Relaxed structures from a DFT study of gaseous GeMe3Cl; name: chlorotrimethylgermane

They can include metastable forms and fragments. An ion may have rearranged or come apart. Learned potentials proposed many of the starting structures.

The neutral form of GeMe3Cl (3 C, 1 Cl, 1 Ge and 9 H atoms, singlet), relaxed in ωB97X-D3(BJ):
14
pbc="F F F"
Ge 0.109 0.157 0.317
C -0.949 -1.387 0.826
H -1.312 -1.913 -0.071
H -1.815 -1.073 1.426
H -0.343 -2.084 1.422
C -0.929 1.502 -0.62
H -1.795 1.803 -0.013
H -0.312 2.39 -0.816
H -1.292 1.104 -1.58
C 1.733 -0.326 -0.628
H 2.339 0.57 -0.825
H 1.488 -0.805 -1.589
H 2.329 -1.027 -0.026
Cl 0.749 1.09 2.177

The cation of GeMe3Cl (3 C, 1 Cl, 1 Ge and 9 H atoms, charge +1, doublet), relaxed in ωB97X-D3(BJ):
14
pbc="F F F"
Ge 0.292 -0.045 0.506
C -1.046 -1.371 0.85
H -1.404 -1.815 -0.09
H -1.879 -0.934 1.417
H -0.572 -2.156 1.463
C -0.955 1.485 -0.668
H -1.759 1.658 0.057
H -0.205 2.275 -0.789
H -1.167 0.839 -1.529
C 1.779 -0.243 -0.685
H 2.277 0.724 -0.84
H 1.455 -0.672 -1.643
H 2.49 -0.934 -0.201
Cl 0.695 1.189 2.153

The anion of GeMe3Cl (3 C, 1 Cl, 1 Ge and 9 H atoms, charge -1, doublet), relaxed in ωB97X-D3(BJ):
14
pbc="F F F"
Ge -0.231 -0.166 -0.851
C -1.074 -1.507 0.303
H -0.737 -2.524 0.049
H -2.172 -1.465 0.232
H -0.756 -1.254 1.33
C -0.853 1.628 -0.371
H -0.536 1.78 0.676
H -0.395 2.396 -1.014
H -1.949 1.707 -0.443
C 1.719 -0.273 -0.703
H 2.211 0.478 -1.341
H 2.089 -1.273 -0.976
H 1.946 -0.068 0.358
Cl 0.74 0.541 2.751
